Relaxed structures: Cmcm BaPdS2(110) on Pm-3m BaSnO3(110)

2 cells of BaPdS2(110) on 3 of BaSnO3(110), with [001] along [1-10]; the film is strained by +4.0% and −2.1% in the plane and −0.2% along its normal. The learned potential PET-MAD placed the film on the substrate, for up to three pairs of terminations. DFT then relaxed up to 6 Å on each side of the interface, with the rest of the substrate held and the rest of the film rigid, and the same atoms of each slab alone.

The interface (37 Ba, 63 O, 16 Pd, 32 S and 21 Sn atoms), relaxed in r2SCAN+rVV10:
169
Lattice="0 5.8312 0 -12.3698 0 0 0 0 56" pbc="T T F"
O -10.307 4.471 6.612
O -6.184 4.471 6.612
O -2.061 4.471 6.612
Ba -8.245 5.684 7.62
Ba -4.122 5.684 7.62
Ba 0.001 5.684 7.62
O -8.245 2.621 7.764
O -4.122 2.621 7.764
O 0.001 2.621 7.764
Sn -10.307 2.974 7.861
Sn -6.183 2.974 7.861
Sn -2.06 2.974 7.861
O -10.308 1.304 9.059
O -6.185 1.304 9.059
O -2.061 1.304 9.059
O -10.312 4.23 9.432
O -6.188 4.23 9.432
O -2.065 4.23 9.432
O -8.247 0.017 10.691
O -4.124 0.017 10.691
O -0.001 0.017 10.691
Ba -8.249 2.889 10.741
Ba -4.126 2.889 10.741
Ba -0.003 2.889 10.741
Sn -10.309 5.826 10.695
Sn -6.185 5.826 10.695
Sn -2.062 5.826 10.695
O -10.308 1.458 12.164
O -6.185 1.458 12.164
O -2.062 1.458 12.164
O -10.308 4.373 12.164
O -6.185 4.373 12.164
O -2.062 4.373 12.164
Ba -8.246 0 13.621
Ba -4.123 0 13.621
Ba 0 0 13.621
Sn -10.308 2.916 13.621
O -8.246 2.916 13.621
Sn -6.185 2.916 13.621
O -4.123 2.916 13.621
Sn -2.062 2.916 13.621
O 0 2.916 13.621
O -10.308 1.458 15.079
O -6.185 1.458 15.079
O -2.062 1.458 15.079
O -10.308 4.373 15.079
O -6.185 4.373 15.079
O -2.062 4.373 15.079
Sn -10.308 0 16.537
O -8.246 0 16.537
Sn -6.185 0 16.537
O -4.123 0 16.537
Sn -2.062 0 16.537
O 0 0 16.537
Ba -8.246 2.916 16.537
Ba -4.123 2.916 16.537
Ba 0 2.916 16.537
O -10.308 1.458 17.995
O -6.185 1.458 17.995
O -2.062 1.458 17.995
O -10.308 4.373 17.995
O -6.185 4.373 17.995
O -2.062 4.373 17.995
Ba -8.246 0 19.453
Ba -4.123 0 19.453
Ba 0 0 19.453
Sn -10.308 2.916 19.453
O -8.246 2.916 19.453
Sn -6.185 2.916 19.453
O -4.123 2.916 19.453
Sn -2.062 2.916 19.453
O 0 2.916 19.453
O -10.308 1.458 20.91
O -6.185 1.458 20.91
O -2.062 1.458 20.91
O -10.308 4.373 20.91
O -6.185 4.373 20.91
O -2.062 4.373 20.91
Ba -8.267 2.899 22.311
Ba -4.091 2.905 22.343
Ba -0.002 2.893 22.298
O -4.118 5.818 22.303
O -8.241 0.043 22.405
O 0 0.05 22.36
Sn -10.298 5.829 22.371
Sn -6.163 5.83 22.398
Sn -2.083 5.83 22.398
O -6.263 4.217 23.609
O -10.35 4.249 23.663
O -1.927 4.239 23.665
O -10.326 1.341 23.98
O -2.084 1.349 24.006
O -6.102 1.225 24.103
Sn -6.168 2.968 25.118
O -8.238 2.678 25.206
Sn -10.289 2.959 25.229
Sn -2.062 2.991 25.238
Ba -12.355 5.758 25.234
O -4.107 2.9 25.27
O 0.001 2.564 25.531
Ba -8.296 5.704 25.523
Ba -4.042 5.707 26.195
O -10.435 4.473 26.448
O -1.842 4.482 26.517
O -6.248 4.276 26.584
Ba -12.35 3.295 28.294
S -3.076 2.404 28.376
S -9.284 2.565 28.513
Ba -6.128 2.846 28.748
S -4.816 5.568 29.381
S -10.96 5.7 29.494
Pd -3.126 4.011 30.198
Pd -3.099 1.077 30.273
Pd -9.363 4.142 30.305
Pd -9.312 1.226 30.386
S -1.471 2.606 31.095
S -7.681 2.734 31.277
S -3.132 5.39 32.115
S -9.335 5.532 32.245
Ba -6.233 5.684 32.334
Ba -0.029 5.72 32.318
Ba -8.899 2.805 34.065
Ba -2.714 2.805 34.065
S -11.989 2.798 34.188
S -5.804 2.798 34.188
S -7.485 5.736 35.236
S -1.3 5.736 35.236
Pd -11.975 1.343 36.057
Pd -5.79 1.343 36.057
Pd -11.977 4.258 36.06
Pd -5.792 4.258 36.06
S -10.28 2.784 36.876
S -4.095 2.784 36.876
S -11.964 5.721 37.931
S -5.779 5.721 37.931
Ba -8.867 5.714 38.05
Ba -2.683 5.714 38.05
Ba -11.527 2.805 39.775
Ba -5.342 2.805 39.775
S -8.432 2.798 39.898
S -2.247 2.798 39.898
S -10.112 5.736 40.946
S -3.927 5.736 40.946
Pd -8.417 1.343 41.767
Pd -2.232 1.343 41.767
Pd -8.42 4.258 41.77
Pd -2.235 4.258 41.77
S -6.723 2.784 42.586
S -0.538 2.784 42.586
S -8.407 5.721 43.641
S -2.222 5.721 43.641
Ba -11.495 5.714 43.759
Ba -5.31 5.714 43.759
Ba -8 2.799 45.487
Ba -1.815 2.799 45.487
S -11.073 2.804 45.609
S -4.888 2.804 45.609
S -6.589 5.72 46.616
S -0.404 5.72 46.616
Pd -11.118 1.353 47.514
Pd -4.933 1.353 47.514
Pd -11.123 4.253 47.517
Pd -4.938 4.253 47.517
S -9.416 2.805 48.396
S -3.231 2.805 48.396
Ba -8.222 5.711 49.161
Ba -2.037 5.711 49.161
S -11.255 5.722 49.36
S -5.07 5.722 49.36

The strained slab of Cmcm BaPdS2(110) alone (16 Ba, 16 Pd and 32 S atoms), relaxed in r2SCAN+rVV10:
64
Lattice="0 5.8312 0 -12.3698 0 0 0 0 34.56" pbc="T T F"
S -9.118 2.728 6.833
S -2.933 2.725 6.833
Ba -12.149 2.726 7.055
Ba -5.964 2.726 7.056
S -10.945 5.644 7.78
S -4.761 5.641 7.78
Pd -9.252 1.262 8.665
Pd -3.066 1.259 8.665
Pd -9.253 4.193 8.667
Pd -3.068 4.19 8.666
S -7.616 2.728 9.578
S -1.431 2.725 9.578
S -9.297 5.643 10.565
S -3.112 5.64 10.565
Ba -6.188 5.65 10.7
Ba -0.003 5.652 10.7
Ba -8.878 2.738 12.431
Ba -2.693 2.738 12.431
S -11.969 2.731 12.554
S -5.784 2.731 12.554
S -7.464 5.669 13.602
S -1.279 5.669 13.602
Pd -11.954 1.276 14.423
Pd -5.769 1.276 14.423
Pd -11.956 4.191 14.426
Pd -5.771 4.191 14.426
S -10.259 2.717 15.243
S -4.074 2.717 15.243
S -11.943 5.654 16.297
S -5.758 5.654 16.297
Ba -8.847 5.647 16.416
Ba -2.662 5.647 16.416
Ba -11.506 2.738 18.141
Ba -5.321 2.738 18.141
S -8.411 2.731 18.264
S -2.226 2.731 18.264
S -10.091 5.669 19.312
S -3.906 5.669 19.312
Pd -8.397 1.276 20.133
Pd -2.212 1.276 20.133
Pd -8.399 4.191 20.136
Pd -2.214 4.191 20.136
S -6.702 2.717 20.953
S -0.517 2.717 20.953
S -8.386 5.654 22.007
S -2.201 5.654 22.007
Ba -11.474 5.647 22.126
Ba -5.289 5.647 22.126
Ba -7.979 2.732 23.853
Ba -1.794 2.732 23.853
S -11.053 2.737 23.975
S -4.868 2.737 23.975
S -6.569 5.653 24.982
S -0.384 5.653 24.982
Pd -11.097 1.286 25.88
Pd -4.912 1.286 25.88
Pd -11.102 4.186 25.883
Pd -4.917 4.186 25.883
S -9.396 2.738 26.762
S -3.211 2.738 26.762
Ba -8.201 5.644 27.527
Ba -2.016 5.644 27.527
S -11.234 5.655 27.726
S -5.049 5.655 27.726
